Relaxed crystal structures

CsFe2O4 (P-1), relaxed in r2SCAN+U:
{"group": "P-1", "cell": {"a": 5.153, "b": 5.969, "c": 7.197, "alpha": 91.57, "beta": 103.03, "gamma": 89.79}, "sites": [["Cs", "2i", 0.7194, 0.2461, 0.4998], ["Fe", "1a", 0, 0, 0], ["Fe", "1c", 0, 0.5, 0], ["Fe", "2i", 0.4975, 0.2529, -0.0075], ["O", "2i", 0.3542, 0.0052, 0.1425], ["O", "2i", 0.3813, 0.5024, 0.1488], ["O", "2i", 0.8903, 0.236, 0.1407], ["O", "2i", 0.8887, 0.7751, 0.1453]]}

CsFe2O4 (P-1), relaxed in r2SCAN+U:
{"group": "P-1", "cell": {"a": 5.12, "b": 6.045, "c": 7.453, "alpha": 105.45, "beta": 102.14, "gamma": 91.65}, "sites": [["Cs", "2i", 0.7654, 0.2424, 0.4956], ["Fe", "1a", 0, 0, 0], ["Fe", "1c", 0, 0.5, 0], ["Fe", "2i", 0.4983, 0.25, -0.0034], ["O", "2i", 0.3598, 0.0422, 0.1393], ["O", "2i", 0.3619, 0.5414, 0.1391], ["O", "2i", 0.888, 0.3307, 0.1479], ["O", "2i", 0.8867, 0.8308, 0.1497]]}

CsFe2O4 (P-1), relaxed in r2SCAN+U:
{"group": "P-1", "cell": {"a": 5.291, "b": 5.847, "c": 7.294, "alpha": 103.09, "beta": 80.53, "gamma": 90.12}, "sites": [["Cs", "2i", 0.2276, 0.7536, 0.5001], ["Fe", "2i", 0.2528, 0.1245, 0.007], ["Fe", "2i", 0.2475, 0.6255, -0.0088], ["O", "2i", 0.0699, 0.9308, 0.1456], ["O", "2i", 0.5636, 0.1544, 0.1482], ["O", "2i", 0.0601, 0.4064, 0.1457], ["O", "2i", 0.5685, 0.6815, 0.136]]}

Cs4Fe3O6(O2)3 (P-1), relaxed in r2SCAN+U:
{"group": "P-1", "cell": {"a": 5.026, "b": 5.097, "c": 17.192, "alpha": 86.3, "beta": 84.75, "gamma": 119.53}, "sites": [["Cs", "2i", 0.5546, -0.1017, 0.2067], ["Cs", "2i", 0.162, 0.3022, 0.4037], ["Fe", "1a", 0, 0, 0], ["Fe", "2i", 0.3324, 0.6649, 0], ["O", "2i", 0.2787, -0.029, 0.0593], ["O", "2i", 0.9658, 0.2818, 0.0595], ["O", "2i", 0.6547, 0.6597, 0.0594], ["O", "2i", -0.0878, 0.7156, 0.3286], ["O", "2i", 0.7943, 0.4717, 0.2912], ["O", "2i", 0.5499, 0.1213, 0.519]]}

CsFeO4 (P-1), relaxed in r2SCAN+U:
{"group": "P-1", "cell": {"a": 5.078, "b": 5.12, "c": 16.02, "alpha": 100.89, "beta": 93.1, "gamma": 120.19}, "sites": [["Cs", "2i", 0.8087, 0.2026, 0.2295], ["Cs", "1h", 0.5, 0.5, 0.5], ["Fe", "1a", 0, 0, 0], ["Fe", "2i", 0.3329, 0.6654, -0.0002], ["O", "2i", 0.353, 0.0583, 0.0645], ["O", "2i", 0.0398, 0.3689, 0.0643], ["O", "2i", 0.7286, 0.7471, 0.0644], ["O", "2i", 0.2036, -0.0186, 0.3129], ["O", "2i", 1.0962, 0.7271, 0.419], ["O", "2i", 0.2945, 0.8552, 0.3659]]}

CsFeO3 (P-1), relaxed in r2SCAN+U:
{"group": "P-1", "cell": {"a": 5.18, "b": 5.97, "c": 11.445, "alpha": 73.41, "beta": 85.08, "gamma": 89.75}, "sites": [["Cs", "2i", 0.4966, 0.061, 0.3189], ["Cs", "2i", 0.0647, 0.5637, 0.3201], ["Fe", "1a", 0, 0, 0], ["Fe", "1c", 0, 0.5, 0], ["Fe", "2i", 0.5006, 0.2562, -0.0057], ["O", "2i", 0.2923, 0.9511, 0.0913], ["O", "2i", 0.3166, 0.4453, 0.0952], ["O", "2i", 0.8279, 0.1823, 0.0898], ["O", "2i", 0.8266, 0.7195, 0.0929], ["O", "2i", 1.0493, 0.0635, 0.5322], ["O", "2i", 0.4435, 0.5694, 0.5304]]}
